Trigonal BeHg3Te3S from first principles

This crystal was modelled from BeHg3Te4 (P-43m; itself a constructed crystal) by replacing 25% of the Te by S in an ordered pattern.

Method
Structure relaxed by PBEsol in our DFT code. Also run on that structure: the hybrid HSE06 (VASP). Relaxed separately: the machine-learned potential SevenNet-0.

Computing times, on virtual CPUs of a shared AMD EPYC server
Method | k-points | One run
PBEsol (our DFT code) | 6×6×6 | 71 s on 1 CPU
r2SCAN (our DFT code) | 6×6×6 | 1.7 min on 1 CPU
MGGAC (VASP) | 6×6×6 | not given
HSE06 (VASP) | 3×3×3 | not given
HSE12s (VASP) | 3×3×3 | not given
SevenNet-0 | n/a | under 1 s on 1 CPU
One run is the wall time to compute the 8-atom cell from scratch, at fixed geometry with those k-points, plus any analysis of its bands, orbitals and charges, which differs between methods.

Spin-orbit coupling is left out of the properties listed below, though the crystal holds Hg and Te. The formation energy's elemental references include the S8 molecule.

Structure
The crystal is trigonal (R3m). Its primitive cell in POSCAR format:
BeHg3Te3S
1.0
6.1093 -0.018 -0.018
-0.018 6.1093 -0.018
-0.018 -0.018 6.1093
Be S Te Hg
1 1 3 3
Direct
0.039 0.039 0.039
0.2359 0.2359 0.2359
0.2142 0.7796 0.7796
0.7796 0.7796 0.2142
0.7796 0.2142 0.7796
0.9852 0.4833 0.4833
0.4833 0.9852 0.4833
0.4833 0.4833 0.9852

Stability
At 0 K, PBEsol finds no imaginary vibration at the zone centre, though r2SCAN in our DFT code finds a vibration that is very soft or unstable. Its PBEsol energy of mixing from BeHg3Te4 and BeHg3S4 in the P-43m structure is +21 meV/atom.

Properties
Property | Method and value
Band gap (eV) | PBEsol gives 0.31, HSE06 gives 1.03
Formation energy (eV/atom) | PBEsol gives −0.203, SevenNet-0 gives −0.230
Volume per atom (Å³) | PBEsol gives 28.50, SevenNet-0 gives 30.53
Bulk modulus (GPa) | PBEsol gives 47
Harmonic-mean electron mass (m_e) | PBEsol gives 0.047
Harmonic-mean hole mass (m_e) | PBEsol gives 0.11

In PBEsol the gap is direct; the valence edge is mainly Te p; the conduction edge is mainly Hg s and Te p. MGGAC in the program VASP disagrees on the harmonic-mean electron mass, giving 0.221 m_e.